Relaxed point defects in SbTeAg2O7 (Imma)

Each is one defect in a periodic cell, named by the atoms that it adds and removes. Nearby atoms may have rearranged, and its site needn't be the most stable one. Unless it was free, the lattice is the bulk crystal's, which may come from another functional.

One O vacancy (Ag16O55Sb8Te8, net moment 8 μB), relaxed in r2SCAN:
87
Lattice="-7.3166 7.286 0 7.3166 7.286 0 0 0 -10.3361" pbc="T T T"
Ag -3.603 7.268 -10.288
Ag 3.603 7.268 -10.288
Ag -3.603 10.947 -10.288
Ag 3.603 10.947 -10.288
O 0 5.455 -9.623
O 0 12.76 -9.623
O -1.43 3.205 -9.018
O 1.43 3.205 -9.018
O -3.658 5.464 -9.048
O 3.658 5.464 -9.048
O -5.887 7.724 -9.018
O -1.439 7.719 -9.027
O 1.439 7.719 -9.027
O 5.887 7.724 -9.018
O -1.439 10.496 -9.027
O 1.439 10.496 -9.027
O -3.669 9.107 -8.425
O 3.669 9.107 -8.425
Ag -1.846 5.516 -7.804
Ag 1.846 5.516 -7.804
Ag -1.846 12.699 -7.804
Ag 1.846 12.699 -7.804
Te -1.819 1.821 -7.737
Te 1.819 1.821 -7.737
Te -1.833 9.107 -7.749
Te 1.833 9.107 -7.749
O 0 9.107 -7.064
O 0 1.821 -7.003
O 0 5.764 -6.671
O 0 12.451 -6.671
O -2.202 3.218 -6.466
O 2.202 3.218 -6.466
O -5.114 7.711 -6.466
O -2.234 7.723 -6.476
O 2.234 7.723 -6.476
O 5.114 7.711 -6.466
O -2.234 10.492 -6.476
O 2.234 10.492 -6.476
O -3.658 5.464 -5.89
O 3.658 5.464 -5.89
Ag 0 3.943 -5.376
Ag 0 14.272 -5.376
Sb -3.651 3.641 -5.16
Sb 3.651 3.641 -5.16
Sb -3.666 7.288 -5.16
Sb 3.666 7.288 -5.16
Ag 0 7.356 -5.189
Ag 0 10.859 -5.189
O -3.644 9.107 -4.415
O 3.644 9.107 -4.415
O -2.184 4.03 -3.856
O 2.184 4.03 -3.856
O -2.216 6.835 -3.864
O 2.216 6.835 -3.864
O -5.132 6.899 -3.856
O 5.132 6.899 -3.856
O 0 9.107 -3.871
O -2.216 11.38 -3.864
O 2.216 11.38 -3.864
O 0 5.438 -3.291
O 0 12.777 -3.291
Te -1.826 5.445 -2.591
Te 1.826 5.445 -2.591
Te -5.491 5.484 -2.591
Te 5.491 5.484 -2.591
Ag -1.757 9.107 -2.554
Ag 1.757 9.107 -2.554
Ag -5.195 9.107 -2.375
Ag 5.195 9.107 -2.375
O -3.658 5.464 -1.907
O 3.658 5.464 -1.907
O -1.455 4.057 -1.307
O 1.455 4.057 -1.307
O -1.43 6.835 -1.322
O 1.43 6.835 -1.322
O -5.861 6.872 -1.307
O 5.861 6.872 -1.307
O -1.43 11.38 -1.322
O 1.43 11.38 -1.322
O -3.357 9.107 -1.079
O 3.357 9.107 -1.079
O 0 1.821 -0.782
O 0 9.107 -0.732
Sb 0 0.012 -0.008
Sb 0 3.631 -0.008
Sb 0 7.281 -0.004
Sb 0 10.934 -0.004
